Relaxed surfaces of Pr3Au6Sn5 (Pmmn)

Miller indices refer to the conventional cell with roughly a = 4.6 Å, b = 13.6 Å, c = 10.5 Å. A slab's termination, or an adsorbate's site, needn't be the most stable one. Unless it was free, the lattice is the bulk crystal's, which may come from another functional.

A (131) slab (48 Au, 24 Pr and 40 Sn atoms), relaxed in r2SCAN:
112
Lattice="11.4318 0 0 -5.9361 18.532 0 0 0 27.6557" pbc="T T F"
Sn 2.473 0.617 8.207
Sn 4.13 7.314 8.205
Au 4.577 2.23 8.326
Au 5.191 4.858 8.307
Sn 4.226 13.929 8.277
Au 0.123 1.912 8.44
Au 1.474 7.885 8.522
Au 6.428 12.296 8.464
Pr 3.728 10.529 8.559
Pr 5.29 17.091 8.639
Sn 8.934 1.015 8.713
Pr 1.827 4.585 8.742
Sn -0.907 6.608 8.935
Sn 7.145 9.73 8.989
Sn 2.143 15.904 9.042
Au 9.736 3.857 9.311
Sn -2.566 15.715 9.287
Sn 6.982 3.065 9.545
Sn 0.523 10.376 9.503
Au 1.884 12.891 9.534
Pr -0.236 18.227 9.693
Au -1.947 8.988 10.07
Pr -2.18 12.327 10.1
Au 6.487 14.608 10.095
Pr 7.443 6.427 10.214
Au -0.156 14.949 10.331
Au 2.745 2.179 10.611
Au 5.096 8.616 10.571
Au 4.133 5.814 10.717
Au -3.281 17.914 10.795
Au 5.764 11.34 11.02
Au 3.266 17.8 10.976
Au -0.351 5.297 11.402
Pr -0.215 1.822 11.49
Pr 1.809 7.81 11.513
Sn 3.048 10.826 11.757
Pr 3.687 14.203 11.775
Sn 5.726 16.849 11.793
Au 7.268 1.316 11.873
Sn 2.128 4.491 11.988
Sn 0.492 12.971 12.138
Sn 8.719 4.073 12.161
Au -0.37 10.211 12.262
Sn 1.092 16.745 12.303
Sn -1.37 7.597 12.525
Sn 7.16 13.157 12.473
Sn 4.541 0.39 12.784
Pr -2.139 15.662 12.829
Sn 5.331 7.045 12.865
Pr 5.503 3.676 13.001
Pr 7.398 9.658 13.054
Au 2.613 2.323 13.547
Au -1.898 12.309 13.499
Au 7.85 6.407 13.6
Au 4.942 11.869 13.712
Au -4.14 18.072 13.706
Au 6.05 15.203 13.944
Au 3.699 9.001 13.95
Au 9.078 2.134 14.056
Au 2.883 6.218 14.108
Au 1.457 14.764 14.157
Pr 3.593 17.414 14.601
Pr -0.008 4.864 14.654
Sn 0.165 1.495 14.791
Pr 1.699 11.41 14.826
Sn 0.954 8.151 14.871
Sn 6.865 0.944 15.131
Sn 3.831 13.916 15.183
Sn -1.533 10.328 15.352
Au -0.07 16.862 15.393
Sn 8.209 4.468 15.495
Sn -0.932 14.102 15.518
Sn 3.368 4.05 15.668
Au -1.772 7.224 15.782
Sn 5.265 10.223 15.863
Pr 7.305 12.87 15.88
Sn -3.488 16.247 15.899
Pr 3.687 0.731 16.143
Pr 5.711 6.719 16.166
Au 5.846 3.244 16.254
Au 5.227 15.732 16.636
Au 7.725 9.273 16.679
Au 1.363 2.726 16.939
Au 2.841 9.159 16.86
Au 2.75 6.362 17.045
Au -5.536 18.456 17.085
Au -0.284 12.124 17.325
Pr 9.484 2.114 17.441
Au 4.504 12.465 17.56
Pr 1.74 14.746 17.555
Au 1.506 18.084 17.586
Pr -0.204 8.846 17.963
Sn -1.487 5.476 18.111
Au -2.324 14.182 18.122
Sn -0.963 16.696 18.152
Au 7.191 4.684 18.345
Sn 2.126 11.358 18.369
Sn -2.583 11.169 18.614
Sn 6.402 1.933 18.721
Sn 3.846 17.342 18.667
Pr 3.669 3.956 18.914
Sn 7.994 7.526 18.943
Pr 5.702 9.982 19.017
Au 4.022 0.655 19.134
Pr -4.168 16.543 19.097
Au 5.373 6.629 19.216
Au 4.563 14.777 19.192
Au 0.305 3.683 19.349
Au 0.919 6.311 19.329
Sn 3.023 7.924 19.448
Sn 6.765 13.144 19.379
Sn 1.366 1.226 19.451

A (011) slab (24 Au, 12 Pr and 20 Sn atoms), relaxed in r2SCAN:
56
Lattice="4.5762 0 0 0 17.1728 0 0 0 31.6204" pbc="T T F"
Sn 1.144 6.805 7.851
Sn 3.432 0.87 8.203
Au 1.144 9.576 8.564
Sn 3.432 10.954 8.737
Au 3.432 7.939 9.005
Pr 3.432 4.627 9.132
Au 1.144 2.163 9.299
Pr 1.144 13.155 9.382
Au 1.144 16.6 9.374
Sn 3.432 15.326 10.287
Au 1.144 6.492 10.625
Au 3.432 12.027 11.291
Sn 1.144 3.799 11.371
Pr 1.144 9.69 11.602
Pr 3.432 1.259 11.813
Sn 3.432 7.242 11.907
Au 1.144 15.451 12.022
Au 3.432 4.554 12.66
Sn 1.144 12.831 12.815
Sn 1.144 0.153 13.978
Au 1.144 2.938 14.021
Au 3.432 8.747 14.126
Au 3.432 11.651 14.149
Pr 1.144 6.266 14.241
Pr 3.432 14.9 14.333
Sn 1.144 9.947 15.075
Au 3.432 1.185 15.165
Sn 3.432 4.051 15.481
Sn 1.144 13.122 16.14
Sn 3.432 7.226 16.546
Au 1.144 15.988 16.456
Pr 1.144 2.273 17.287
Pr 3.432 10.907 17.379
Au 1.144 5.522 17.471
Au 1.144 8.426 17.495
Au 3.432 14.234 17.6
Sn 3.432 17.02 17.642
Sn 3.432 4.342 18.806
Au 1.144 12.619 18.96
Au 3.432 1.721 19.598
Sn 1.144 9.93 19.714
Pr 1.144 15.913 19.807
Pr 3.432 7.482 20.019
Sn 3.432 13.374 20.249
Au 1.144 5.146 20.33
Au 3.432 10.68 20.995
Sn 1.144 1.847 21.334
Au 3.432 0.573 22.246
Pr 3.432 4.017 22.239
Au 3.432 15.01 22.321
Pr 1.144 12.545 22.488
Au 1.144 9.234 22.615
Sn 1.144 6.219 22.884
Au 3.432 7.597 23.056
Sn 1.144 16.302 23.417
Sn 3.432 10.368 23.769

A (010) slab (12 Au, 6 Pr and 10 Sn atoms), relaxed in r2SCAN:
28
Lattice="4.5762 0 0 0 10.4759 0 0 0 27.2863" pbc="T T F"
Sn 1.144 9.358 7.515
Pr 1.144 2.423 7.839
Sn 3.432 5.034 8.144
Au 3.432 0.324 8.384
Au 1.144 6.77 8.446
Au 1.144 0.026 10.126
Au 1.144 4.445 10.12
Sn 3.432 2.512 10.246
Pr 3.432 7.996 10.171
Au 3.432 0.321 12.121
Sn 3.432 5.027 12.225
Au 1.144 6.52 12.339
Sn 1.144 9.221 12.512
Pr 1.144 2.545 12.751
Pr 3.432 7.931 14.535
Sn 3.432 1.255 14.775
Au 3.432 3.956 14.948
Sn 1.144 5.449 15.061
Au 1.144 10.155 15.166
Sn 1.144 7.964 17.041
Pr 1.144 2.48 17.115
Au 3.432 6.031 17.166
Au 3.432 10.45 17.16
Au 3.432 3.706 18.841
Au 1.144 10.151 18.903
Sn 1.144 5.442 19.142
Pr 3.432 8.053 19.447
Sn 3.432 1.118 19.771

A (102) slab (48 Au, 24 Pr and 40 Sn atoms), relaxed in r2SCAN with the first 43 atoms held:
112
Lattice="13.6074 0 0 0 13.9109 0 0 0 28.754" pbc="T T F"
Au 3.402 13.441 11.864
Sn 8.323 6.381 11.956
Sn 12.088 6.381 11.956
Pr 3.402 9.727 12.07
Pr 7.744 9.715 12.08
Pr 12.667 9.715 12.08
Sn 3.402 2.468 12.336
Au 8.209 12.994 12.255
Au 12.202 12.994 12.255
Au 3.402 5.828 12.438
Sn 7.985 1.726 12.984
Sn 12.426 1.726 12.984
Sn 1.182 12.185 12.961
Sn 5.622 12.185 12.961
Au 10.206 8.082 13.507
Sn 10.206 11.443 13.609
Au 1.405 0.917 13.69
Au 5.399 0.917 13.69
Pr 0.941 4.195 13.865
Pr 5.863 4.195 13.865
Pr 10.206 4.184 13.875
Sn 1.519 7.53 13.989
Sn 5.285 7.53 13.989
Au 10.206 0.469 14.082
Au 7.933 6.749 14.672
Au 12.478 6.749 14.672
Au 1.13 10.173 14.719
Au 5.674 10.173 14.719
Au 3.402 2.541 15.31
Sn 8.323 9.391 15.402
Sn 12.088 9.391 15.402
Pr 3.402 12.738 15.517
Pr 7.744 12.726 15.527
Pr 12.667 12.726 15.527
Au 8.209 2.094 15.701
Au 12.202 2.094 15.701
Sn 3.402 5.479 15.782
Au 3.402 8.839 15.884
Sn 1.182 1.285 16.407
Sn 5.622 1.285 16.407
Sn 7.985 4.737 16.43
Sn 12.426 4.737 16.43
Au 10.206 11.093 16.953
Au 1.49 4.879 7.724
Au 5.314 4.879 7.724
Sn 8.525 3.552 8.236
Sn 11.886 3.552 8.236
Au 8.351 0.917 8.319
Au 12.06 0.917 8.319
Pr 7.547 6.523 8.795
Pr 12.864 6.523 8.795
Pr 3.402 6.894 8.903
Au 3.402 10.219 8.98
Sn 3.402 13.475 8.981
Sn 0.954 9.215 9.101
Sn 5.849 9.215 9.101
Au 8.534 9.795 9.114
Au 11.877 9.795 9.114
Sn 7.882 12.414 9.348
Sn 12.529 12.414 9.348
Au 3.402 2.426 9.389
Au 10.206 5.032 9.996
Sn 10.206 7.929 10.112
Au 1.446 11.814 10.194
Au 5.357 11.814 10.194
Pr 0.799 1.124 10.484
Pr 6.005 1.124 10.484
Sn 1.611 4.475 10.506
Sn 5.192 4.475 10.506
Pr 10.206 1.331 10.606
Au 10.206 11.699 10.613
Au 7.854 3.757 11.068
Au 12.557 3.757 11.068
Au 1.154 7.321 11.21
Au 5.65 7.321 11.21
Sn 10.206 0.578 17.018
Au 1.376 3.986 17.221
Au 5.427 3.986 17.221
Pr 0.921 7.222 17.265
Pr 5.883 7.222 17.265
Pr 10.206 7.197 17.271
Sn 1.435 10.674 17.34
Sn 5.369 10.674 17.34
Au 10.206 3.5 17.524
Au 7.914 9.577 18.136
Au 12.497 9.577 18.136
Au 1.04 13.263 18.309
Au 5.764 13.263 18.309
Pr 3.402 1.941 18.853
Pr 7.615 1.914 18.885
Pr 12.796 1.914 18.885
Au 3.402 5.292 18.851
Sn 8.375 12.459 18.973
Sn 12.037 12.459 18.973
Sn 3.402 8.852 19.106
Au 3.402 11.794 19.192
Au 8.176 5.162 19.25
Au 12.235 5.162 19.25
Au 10.206 0.607 19.939
Sn 1.133 4.303 20.075
Sn 5.671 4.303 20.075
Au 1.62 7.037 20.193
Au 5.184 7.037 20.193
Pr 10.206 10.038 20.155
Au 10.206 6.754 20.33
Sn 10.206 3.534 20.366
Sn 7.765 7.823 20.357
Sn 12.646 7.823 20.357
Pr 0.854 10.52 20.452
Pr 5.95 10.52 20.452
Sn 1.927 13.586 20.931
Sn 4.877 13.586 20.931

A (122) slab (48 Au, 24 Pr and 40 Sn atoms), relaxed in r2SCAN with the first 42 atoms held:
112
Lattice="13.9109 0 0 6.0218 15.2534 0 0 0 27.9357" pbc="T T F"
Au 5.104 7.606 11.907
Au 6.939 10.762 11.896
Sn 12.402 7.369 12.123
Pr 15.737 7.942 12.273
Sn 4.737 2.617 12.425
Au 3.48 5.093 12.45
Sn 4.296 10.233 12.446
Pr 7.195 5 12.634
Sn 14.454 4.88 12.871
Au 9.759 7.387 12.949
Au 16.195 15.035 12.908
Au 11.093 4.834 12.962
Pr 12.726 1.993 13.123
Au 2.094 2.486 13.177
Sn 13.552 14.358 13.383
Sn 9.391 2.453 13.495
Au 6.939 14.324 13.701
Pr 10.217 14.818 13.755
Au 13.184 9.424 13.929
Au 11.85 11.977 13.916
Au 6.749 1.776 13.97
Sn 8.49 11.931 14.007
Pr 15.749 11.811 14.244
Sn 4.737 6.578 14.432
Au 5.552 11.718 14.428
Sn 18.207 14.194 14.452
Pr 7.206 8.869 14.605
Sn 10.541 9.441 14.755
Au 16.004 6.049 14.981
Au 3.928 9.205 14.971
Sn 9.391 5.812 15.197
Pr 12.726 6.385 15.347
Sn 1.726 1.059 15.5
Au 14.38 3.536 15.524
Sn 15.196 8.676 15.52
Pr 4.184 3.442 15.709
Sn 11.443 3.322 15.945
Au 8.082 3.276 16.036
Au 6.749 5.83 16.024
Au 13.184 13.478 15.982
Pr 9.715 0.436 16.197
Au 12.994 0.929 16.251
Sn 10.862 9.498 7.989
Sn 4.368 1.859 8.272
Au 5.225 12.738 8.405
Pr 8.439 14.566 8.415
Au 11.537 14.568 8.41
Pr 13.31 11.787 8.575
Sn 16.406 12.929 8.551
Sn 7.949 4.125 8.802
Sn 15.506 8.652 8.831
Au 10.256 12.058 8.797
Au 8.403 8.84 8.906
Sn 7.543 11.469 9.072
Pr 4.927 9.413 9.361
Au 6.749 6.37 9.716
Au 5.396 3.86 9.791
Sn 3.715 6.251 9.809
Pr 10.229 6.489 9.759
Au 12.821 8.839 9.825
Au 14.339 6.304 9.988
Au 12.986 1.413 10.117
Sn 10.413 0.544 10.191
Pr 1.981 3.422 10.153
Sn 12.511 4.146 10.396
Au 16.29 10.86 10.513
Pr 7.16 1.172 10.636
Au 3.991 0.545 10.767
Au 9.601 3.39 10.835
Au 14.856 13.452 10.91
Sn 11.67 13.387 11.03
Sn 1.279 0.419 11.323
Au 8.5 13.11 11.274
Pr 18.718 13.358 11.263
Sn 7.738 8.198 11.437
Pr 10.333 10.375 11.538
Sn 13.728 10.885 11.672
Sn 6.29 0.847 16.455
Sn 10.49 12.709 16.461
Au 17.701 12.893 16.781
Pr 7.128 13.32 16.78
Au 10.222 7.848 17.04
Sn 5.474 10.472 17.016
Au 3.644 0.094 17.123
Pr 12.641 10.223 17.318
Au 8.9 10.379 17.286
Au 16.554 10.209 17.398
Pr 4.077 7.299 17.574
Sn 15.33 5.189 17.661
Sn 15.107 12.634 17.653
Sn 7.5 7.912 18.003
Au 12.772 4.454 18.235
Au 14.717 7.919 18.197
Pr 9.677 4.908 18.303
Pr 1.054 1.936 18.615
Au 3.669 4.034 18.594
Sn 6.365 4.657 18.611
Au 11.324 2.165 18.725
Sn 18.49 14.894 18.682
Sn 7.994 2.024 18.829
Sn 12.217 7.101 18.815
Au 5.195 1.728 18.935
Au 9.987 12.359 19.143
Pr 12.571 14.096 19.109
Au 15.696 14.993 19.13
Sn 7.394 11.176 19.549
Au 5.429 9.139 19.663
Pr 17.935 11.916 19.721
Au 6.926 14 19.748
Au 14.771 11.034 19.783
Sn 9.454 14.952 19.933
Sn 16.502 8.93 20.08

A (121) slab (36 Au, 18 Pr and 30 Sn atoms), relaxed in r2SCAN with the first 31 atoms held:
84
Lattice="11.4318 0 0 3.6638 15.9845 0 0 0 26.2102" pbc="T T F"
Au 1.174 2.892 11.237
Sn 8.705 10.985 11.29
Sn 6.209 13.16 11.35
Sn 10.719 5.025 11.583
Sn 8.222 7.2 11.642
Au 4.322 15.293 11.696
Pr 5.563 9.903 11.944
Pr 9.532 1.891 11.976
Sn 3.474 7.265 12.179
Au 11.005 15.305 12.2
Au 7.545 4.442 12.528
Au 3.55 12.46 12.487
Au 5.922 6.748 13.117
Sn 13.454 14.7 13.083
Sn 6.39 1.794 13.236
Pr 3.717 4.009 13.23
Au 2.49 9.693 13.171
Au 12.605 6.292 13.332
Pr 11.378 11.975 13.272
Sn 8.705 14.191 13.266
Sn 1.642 1.285 13.419
Au 9.174 9.236 13.386
Au 11.545 3.525 14.016
Au 7.55 11.543 13.974
Au 4.09 0.679 14.302
Sn 11.622 8.72 14.324
Pr 5.563 14.093 14.527
Pr 9.532 6.082 14.559
Au 10.774 0.692 14.807
Sn 6.873 8.785 14.86
Sn 4.377 10.96 14.92
Sn 12.174 7.229 8.028
Sn 8.322 15.019 7.963
Au 2.821 1.142 8.336
Sn 10.007 9.433 8.28
Sn 5.084 9.475 8.425
Pr 7.477 11.868 8.454
Pr 11.461 4.014 8.576
Au 5.566 14.48 8.862
Au 9.153 1.559 8.976
Au 9.584 6.631 9.186
Sn 0.293 0.81 9.384
Au 4.475 11.99 9.413
Sn 3.494 3.527 9.497
Au 7.531 8.847 9.539
Sn 8.208 4.154 9.591
Au 2.965 8.25 9.558
Sn 6.799 0.421 9.658
Pr 5.558 6.245 9.816
Pr 13.326 14.14 9.85
Au 11.094 11.517 10.066
Au 1.982 5.679 10.324
Au 9.271 13.724 10.351
Sn 13.671 10.838 10.48
Au 5.835 2.966 10.73
Pr 3.764 0.397 11.08
Pr 11.501 8.317 11.141
Sn 8.737 2.809 15.083
Sn 6.318 5.053 15.231
Au 13.686 13.225 15.36
Pr 3.433 7.732 15.52
Pr 11.346 15.609 15.535
Au 9.299 13.053 15.796
Sn 1.382 5.085 16.034
Au 13.062 10.375 16.057
Au 5.508 2.303 16.231
Pr 2.15 1.875 16.64
Au 3.97 4.667 16.575
Pr 9.501 9.75 16.688
Au 11.737 7.571 16.785
Au 7.742 7.051 16.908
Sn 6.838 11.763 16.886
Sn 8.358 15.613 16.869
Au 10.513 3.92 16.989
Sn 11.526 12.372 17.177
Sn 3.577 15.424 17.178
Au 5.446 9.285 17.347
Au 6.043 14.368 17.514
Au 9.273 1.409 17.625
Pr 3.609 12.064 17.819
Pr 7.494 3.976 17.996
Sn 5.293 6.615 18.163
Au 12.642 14.606 18.175
Sn 9.966 6.304 18.337

A (131) slab (48 Au, 24 Pr and 40 Sn atoms), relaxed in r2SCAN with the first 40 atoms held:
112
Lattice="11.4318 0 0 -5.9361 18.532 0 0 0 27.5846" pbc="T T F"
Pr 3.731 0.745 11.601
Au 5.922 3.311 11.875
Au 7.754 9.495 11.881
Au 3.006 9.005 12.004
Au 1.945 6.159 12.142
Au -5.278 18.153 12.133
Au 1.174 3.226 12.373
Au 5.382 15.22 12.363
Au 4.322 12.374 12.501
Au -0.426 11.884 12.624
Au 1.405 18.068 12.63
Pr 9.532 2.101 12.905
Pr 1.778 14.594 13.041
Sn -0.713 5.252 13.123
Pr -0.068 8.563 13.167
Sn 2.022 11.197 13.445
Sn 3.854 17.304 13.38
Sn -0.895 16.769 13.462
Sn 8.222 7.375 13.6
Au -2.05 14.034 13.646
Au 7.545 4.498 13.938
Sn -2.726 11.157 13.984
Sn 6.39 1.763 14.123
Sn 3.474 7.335 14.14
Sn 1.642 1.228 14.204
Pr 5.563 9.969 14.417
Pr 3.717 3.938 14.544
Sn 6.209 13.28 14.462
Pr -4.037 16.431 14.68
Au 4.09 0.464 14.954
Au 5.922 6.648 14.96
Au 1.174 6.158 15.084
Au 0.113 3.312 15.221
Au 4.322 15.306 15.212
Au 3.55 12.373 15.442
Au 10.774 0.379 15.452
Au 2.49 9.527 15.58
Au -2.258 9.037 15.703
Au -0.426 15.221 15.709
Pr 1.764 17.787 15.984
Sn 5.243 6.8 7.51
Sn 6.936 13.123 7.662
Au -1.246 9.798 7.777
Sn -1.305 7.153 8.046
Sn 0.939 16.931 8.155
Sn 4.437 0.234 8.256
Pr -2.208 15.483 8.344
Pr 7.308 9.578 8.478
Pr 5.683 3.624 8.768
Au 5.04 11.638 8.845
Au -2.174 12.242 8.787
Au 7.514 6.416 8.902
Au 4.141 8.847 8.986
Au 2.775 2.313 9.11
Au -4.101 17.912 9.236
Au 3.337 6.077 9.323
Au 6.308 15.317 9.326
Au 9.168 2.352 9.793
Sn 1.337 8.025 9.799
Pr 0.029 4.867 9.887
Au 1.614 14.892 9.92
Pr 3.839 17.387 9.977
Sn 0.3 1.57 10.137
Pr 1.931 11.339 10.149
Sn 4.078 13.935 10.121
Sn 6.925 0.824 10.151
Sn -1.327 10.202 10.556
Sn -0.732 13.756 10.657
Au -0.475 16.787 10.652
Au -1.965 7.353 10.832
Sn 8.228 4.674 10.939
Sn 3.446 4.066 11.114
Sn 5.276 10.181 11.135
Pr -4.016 12.787 11.358
Pr 5.582 6.792 11.494
Sn -3.267 16.005 11.482
Sn 8.762 2.527 16.103
Pr -0.086 11.74 16.09
Pr 9.512 5.745 16.227
Sn 0.219 8.351 16.449
Sn 2.05 14.466 16.471
Sn -2.732 13.858 16.646
Au 7.461 11.179 16.753
Au 5.971 1.745 16.933
Sn 6.227 4.776 16.928
Sn 6.823 8.33 17.029
Pr 3.565 7.193 17.436
Sn 5.196 16.962 17.448
Sn -1.429 17.708 17.433
Sn 1.417 4.597 17.463
Pr 1.656 1.145 17.607
Au 3.882 3.64 17.664
Pr 5.467 13.665 17.697
Sn 4.158 10.507 17.786
Au -3.673 16.18 17.791
Au 9.597 0.62 18.349
Au -0.812 3.215 18.259
Au 2.159 12.455 18.261
Au 2.721 16.219 18.475
Au 1.355 9.685 18.598
Au 0.455 6.894 18.739
Au -2.018 12.116 18.682
Au 7.67 6.29 18.798
Pr -0.188 14.909 18.817
Pr -1.812 8.954 19.107
Pr 7.704 3.049 19.241
Sn 1.059 18.298 19.329
Sn 4.556 1.601 19.429
Sn 6.801 11.379 19.538
Au 6.742 8.734 19.807
Sn -1.44 5.409 19.923
Sn 0.253 11.732 20.075

A (101) slab (36 Au, 18 Pr and 30 Sn atoms), relaxed in r2SCAN with the first 30 atoms held:
84
Lattice="11.4318 0 0 0 13.6074 0 0 0 29.2173" pbc="T T F"
Sn 2.545 10.206 12.375
Sn 8.887 3.402 12.649
Sn 9.79 7.985 13.043
Sn 9.79 12.426 13.043
Au 4.09 1.13 13.05
Au 4.09 5.674 13.05
Au 10.774 1.405 13.473
Au 10.774 5.399 13.473
Sn 5.042 8.323 13.466
Sn 5.042 12.088 13.466
Au 11.319 10.206 13.711
Au 5.713 3.402 13.759
Pr 7.7 0.941 14.627
Pr 1.886 3.402 14.584
Pr 7.7 5.863 14.627
Pr 1.899 7.744 14.59
Pr 7.714 10.206 14.633
Pr 1.899 12.667 14.59
Au 9.713 3.402 15.506
Au 3.887 10.206 15.458
Au 10.258 8.209 15.745
Au 10.258 12.202 15.745
Sn 4.558 1.519 15.752
Sn 4.558 5.285 15.752
Sn 11.242 1.182 16.174
Sn 11.242 5.622 16.174
Au 5.51 7.933 16.167
Au 5.51 12.478 16.167
Sn 0.713 10.206 16.569
Sn 7.055 3.402 16.842
Au 9.345 8.306 8.379
Au 9.345 12.105 8.379
Sn 0.647 7.969 8.473
Sn 0.647 12.442 8.473
Sn 10.72 3.402 8.642
Sn 6.699 8.604 9.192
Sn 6.699 11.807 9.192
Au 1.147 1.416 9.273
Au 1.147 5.388 9.273
Au 1.734 10.206 9.652
Au 8.096 3.402 9.904
Pr 3.656 7.771 10.356
Pr 3.656 12.64 10.356
Pr 9.617 0.769 10.468
Pr 9.617 6.035 10.468
Pr 9.595 10.206 10.621
Pr 3.627 3.402 10.681
Sn 6.32 1.539 11.299
Sn 6.32 5.265 11.299
Au 0.135 3.402 11.415
Au 0.573 8.159 11.373
Au 0.573 12.252 11.373
Au 5.888 10.206 11.45
Au 7.315 7.789 11.875
Au 7.315 12.622 11.875
Sn 1.64 1.139 11.976
Sn 1.64 5.665 11.976
Sn 7.96 7.942 17.241
Sn 7.96 12.469 17.241
Au 2.285 0.985 17.342
Au 2.285 5.819 17.342
Au 9.027 1.356 17.844
Au 3.712 3.402 17.767
Au 9.027 5.448 17.844
Au 9.464 10.206 17.803
Sn 3.28 8.342 17.918
Sn 3.28 12.069 17.918
Pr 5.973 10.206 18.537
Pr 0.005 3.402 18.596
Pr 11.415 7.572 18.749
Pr 11.415 12.839 18.749
Pr 5.944 0.967 18.861
Pr 5.944 5.836 18.861
Au 1.504 10.206 19.313
Au 7.865 3.402 19.565
Au 8.453 8.219 19.944
Au 8.453 12.192 19.944
Sn 2.901 1.801 20.025
Sn 2.901 5.003 20.025
Sn 10.312 10.206 20.575
Sn 8.953 1.165 20.744
Sn 8.953 5.638 20.744
Au 0.255 1.503 20.839
Au 0.255 5.301 20.839

A (121) slab (36 Au, 18 Pr and 30 Sn atoms), relaxed in r2SCAN with the first 32 atoms held:
84
Lattice="11.4318 0 0 3.6638 15.9845 0 0 0 26.037" pbc="T T F"
Sn 10.537 13.186 11.058
Sn 8.041 15.361 11.117
Sn 12.551 7.225 11.35
Sn 10.054 9.4 11.409
Au 2.49 1.508 11.463
Pr 11.364 4.092 11.743
Pr 7.395 12.103 11.711
Sn 5.306 9.465 11.946
Au 9.174 1.521 11.968
Au 9.377 6.642 12.295
Au 5.382 14.66 12.254
Sn 11.622 0.916 12.851
Au 7.754 8.949 12.884
Au 4.322 11.893 12.938
Sn 6.873 0.407 13.034
Sn 8.222 3.994 13.003
Pr 5.549 6.209 12.997
Pr 13.21 14.176 13.039
Au 3.006 8.492 13.099
Sn 3.474 3.485 13.186
Au 11.005 11.437 13.153
Au 9.382 13.743 13.742
Au 1.945 5.725 13.783
Au 5.922 2.88 14.069
Sn 13.454 10.92 14.091
Pr 3.731 0.309 14.294
Pr 11.364 8.282 14.326
Au 1.174 2.892 14.574
Sn 8.705 10.985 14.627
Sn 6.209 13.16 14.687
Sn 10.719 5.025 14.92
Sn 8.222 7.2 14.979
Sn 2.61 9.37 7.806
Sn 11.856 11.621 8.011
Au 4.319 3.571 8.107
Sn 6.97 11.694 8.113
Pr 9.393 14.164 8.284
Pr 1.859 6.145 8.369
Au 3.895 0.756 8.617
Au 10.886 3.784 8.742
Au 11.435 8.855 8.942
Sn 1.944 2.809 9.113
Sn 5.378 5.796 9.211
Au 6.372 14.177 9.166
Au 4.853 10.51 9.341
Au 9.378 11.096 9.308
Sn 8.568 2.568 9.421
Sn 10.053 6.387 9.374
Pr 11.168 0.327 9.642
Pr 7.409 8.468 9.579
Au 12.915 13.62 9.752
Au 11.322 15.925 10.049
Au 3.803 7.911 10.064
Sn 4.084 13.072 10.228
Au 7.656 5.128 10.47
Pr 5.562 2.559 10.731
Au 3.19 5.048 10.941
Pr 13.346 10.523 10.899
Pr 5.413 9.862 15.138
Au 4.137 15.337 15.096
Pr 9.533 1.842 15.306
Au 11.103 15.258 15.567
Sn 3.243 7.313 15.809
Au 7.437 4.46 15.988
Au 3.524 12.475 15.973
Au 5.844 6.766 16.285
Pr 3.928 4.074 16.395
Pr 11.351 11.917 16.458
Sn 6.528 1.833 16.616
Au 9.381 9.289 16.729
Au 2.474 9.875 16.696
Sn 8.706 13.998 16.663
Sn 13.382 14.589 16.826
Sn 1.72 1.592 16.924
Au 12.387 6.208 16.871
Au 7.325 11.53 17.095
Au 4.21 0.617 17.295
Au 11.2 3.645 17.42
Pr 5.469 14.241 17.668
Pr 9.366 6.222 17.753
Au 10.777 0.83 17.93
Sn 11.789 8.691 17.924
Sn 6.903 8.765 18.026
Sn 4.718 11.015 18.231
